Relaxed point defects in K2ZrO3 (Cmcm)

Each is one defect in a periodic cell, named by the atoms that it adds and removes. Nearby atoms may have rearranged, and its site needn't be the most stable one. Unless it was free, the lattice is the bulk crystal's, which may come from another functional.

One O vacancy (K24O35Zr12, charge +2), loosely relaxed in r2SCAN:
71
Lattice="10.3885 0 0 0 0 11.7377 5.1943 -10.5954 0" pbc="T T T"
O 6.551 -3.476 0.022
O 3.847 -3.403 0.011
O 9.732 -0.07 0.027
O 10.357 -4.525 1.112
Zr 10.384 -6.412 1.396
K 3.49 -5.994 1.398
K 6.951 -5.964 1.373
K 12.047 -9.482 1.532
Zr 5.212 -2.858 1.504
O 5.303 -0.959 1.523
K 8.68 -2.587 1.639
Zr 5.122 -9.792 1.737
K 8.824 -9.554 1.704
K 1.697 -2.675 1.683
O 5.256 -7.923 1.829
O 1.346 -0.049 2.841
O 9.041 -6.962 2.908
O 11.726 -6.99 2.904
O 14.19 -10.409 3.048
O 6.542 -3.571 2.959
O 3.85 -3.532 2.964
O 10.306 -9.589 4.155
O 10.342 -2.517 4.194
K 6.904 -7.956 4.306
Zr 10.371 -7.693 4.348
K 13.851 -7.966 4.427
K 6.857 -0.992 4.384
Zr 10.39 -0.653 4.443
K 8.657 -4.574 4.51
K 12.078 -4.576 4.532
Zr 5.189 -4.153 4.455
K 3.494 -1.057 4.489
O 5.203 -6.033 4.738
O 9.019 -7.148 5.843
O 11.716 -7.182 5.858
O 3.827 -3.475 5.894
O 6.523 -3.42 5.881
O 1.343 -0.005 5.881
O 9.056 -0.015 5.882
O 10.384 -4.568 6.946
K 3.46 -6.016 7.238
K 6.874 -6.024 7.199
Zr 5.188 -9.947 7.311
K 8.667 -9.517 7.298
Zr 10.376 -6.441 7.273
K 8.653 -2.637 7.341
K 12.036 -9.608 7.386
Zr 5.172 -2.9 7.382
K 1.704 -2.652 7.417
O 5.138 -8.079 7.52
O 5.08 -1.001 7.514
O 8.983 -0.167 8.722
O 9.034 -7.035 8.775
O 11.73 -6.996 8.78
O 3.84 -3.622 8.827
O 6.524 -3.581 8.839
O 6.527 -10.542 8.925
O 10.43 -2.701 9.812
K 3.629 -1.046 10.022
Zr 10.307 -0.839 10.003
O 10.476 -9.623 10.124
K 13.866 -8.013 10.102
K 6.889 -7.917 10.083
Zr 10.4 -7.726 10.223
K 8.67 -4.612 10.337
Zr 5.182 -4.18 10.335
K 6.842 -1.099 10.28
K 12.139 -4.628 10.377
O 5.148 -6.07 10.589
O 9.043 -7.195 11.728
O 11.747 -7.143 11.719

One O vacancy (K24O35Zr12), loosely relaxed in r2SCAN:
71
Lattice="10.3885 0 0 0 0 11.7377 5.1943 -10.5954 0" pbc="T T T"
O 11.741 -7.066 0.005
O 3.849 -3.539 0.009
K 8.69 -2.514 1.428
Zr 5.14 -9.948 1.479
K 8.691 -9.564 1.498
K 12.074 -9.575 1.473
O 5.169 -8.055 1.453
Zr 10.386 -6.432 1.47
K 6.907 -6.064 1.453
K 3.478 -6.035 1.468
O 10.372 -4.536 1.494
Zr 5.204 -2.898 1.47
O 5.201 -0.997 1.48
K 1.711 -2.578 1.579
O 6.523 -10.564 2.91
O 9.043 -7.082 2.936
O 11.741 -7.077 2.937
O 3.865 -3.548 2.944
O 6.558 -3.547 2.93
O 9.017 -0.055 2.932
O 10.377 -9.614 4.409
K 6.915 -8.085 4.422
K 13.877 -8.086 4.406
Zr 10.394 -7.715 4.405
O 5.206 -6.085 4.418
K 12.132 -4.59 4.439
K 8.713 -4.538 4.367
Zr 5.216 -4.186 4.404
O 10.459 -2.544 4.41
K 3.479 -1.034 4.398
K 6.897 -1.026 4.402
Zr 10.399 -0.647 4.401
O 9.056 -7.056 5.868
O 11.754 -7.075 5.869
O 3.863 -3.543 5.869
O 6.561 -3.526 5.867
O 1.359 -0.004 5.868
O 9.054 0.001 5.867
Zr 5.207 -9.948 7.331
K 8.678 -9.564 7.342
K 12.096 -9.572 7.335
O 5.266 -8.053 7.32
Zr 10.41 -6.413 7.333
K 6.94 -6.01 7.302
O 10.402 -4.514 7.316
Zr 5.202 -2.883 7.331
K 1.725 -2.513 7.318
K 8.687 -2.51 7.333
O 5.188 -0.984 7.324
K 3.516 -6.057 7.372
O 14.215 -10.541 8.803
O 11.751 -7.053 8.807
O 9.059 -7.049 8.794
O 3.847 -3.51 8.802
O 6.546 -3.522 8.8
O 1.328 -0.031 8.828
K 6.905 -8.014 10.164
O 5.174 -6.059 10.238
K 3.496 -1.033 10.248
O 10.396 -9.602 10.257
K 13.881 -8.082 10.307
Zr 10.398 -7.702 10.269
K 8.667 -4.563 10.269
K 12.097 -4.533 10.287
Zr 5.189 -4.164 10.267
O 10.358 -2.543 10.274
K 6.883 -1.023 10.26
Zr 10.335 -0.651 10.257
O 14.221 -10.593 11.735
O 9.045 -7.058 11.73
O 6.545 -3.533 11.731

One O vacancy (K24O35Zr12, charge +1, atomic moments summing to 0.4 μB), loosely relaxed in r2SCAN:
71
Lattice="10.3885 0 0 0 0 11.7377 5.1943 -10.5954 0" pbc="T T T"
O 3.86 -3.452 0.027
O 6.559 -3.518 0.03
O 9.217 -0.046 0.02
O 10.375 -4.519 1.139
Zr 10.39 -6.407 1.399
K 3.5 -6.033 1.393
K 6.925 -6.035 1.364
K 12.106 -9.505 1.473
Zr 5.225 -2.885 1.506
O 5.325 -0.987 1.507
Zr 5.15 -9.912 1.579
K 8.8 -9.585 1.619
K 8.685 -2.557 1.619
O 5.214 -8.036 1.722
K 1.719 -2.631 1.663
O 9.042 -6.97 2.902
O 11.732 -6.991 2.904
O 1.346 -0.051 2.874
O 14.227 -10.501 2.985
O 6.549 -3.6 2.964
O 3.862 -3.543 2.973
O 10.318 -9.6 4.163
O 10.363 -2.531 4.207
K 6.899 -8.021 4.276
Zr 10.376 -7.705 4.339
K 13.865 -8.025 4.372
K 6.88 -0.997 4.362
Zr 10.392 -0.653 4.417
K 8.669 -4.559 4.51
K 12.083 -4.559 4.536
Zr 5.195 -4.165 4.462
K 3.479 -1.051 4.475
O 5.205 -6.054 4.705
O 11.723 -7.176 5.848
O 9.028 -7.141 5.834
O 3.832 -3.489 5.903
O 6.528 -3.433 5.891
O 1.342 -0.004 5.879
O 9.051 -0.018 5.881
O 10.385 -4.549 6.974
K 3.471 -6.033 7.242
K 6.881 -6.042 7.201
Zr 5.191 -9.95 7.336
K 8.654 -9.523 7.316
Zr 10.384 -6.43 7.265
K 12.054 -9.614 7.408
Zr 5.172 -2.892 7.388
K 8.666 -2.575 7.396
O 5.159 -8.068 7.503
K 1.694 -2.587 7.46
O 5.084 -0.993 7.482
O 9.046 -7.02 8.766
O 11.738 -6.967 8.775
O 3.84 -3.613 8.834
O 6.529 -3.576 8.838
O 9.019 -0.076 8.783
O 6.53 -10.536 8.885
O 10.397 -2.577 9.937
O 10.493 -9.597 10.117
K 6.909 -7.967 10.105
K 13.871 -8.042 10.127
K 3.602 -1.018 10.117
Zr 10.412 -7.702 10.218
Zr 10.336 -0.708 10.162
K 8.683 -4.567 10.348
Zr 5.19 -4.187 10.331
K 12.112 -4.558 10.388
K 6.895 -1.068 10.355
O 5.168 -6.078 10.557
O 9.055 -7.153 11.713
O 11.753 -7.108 11.711
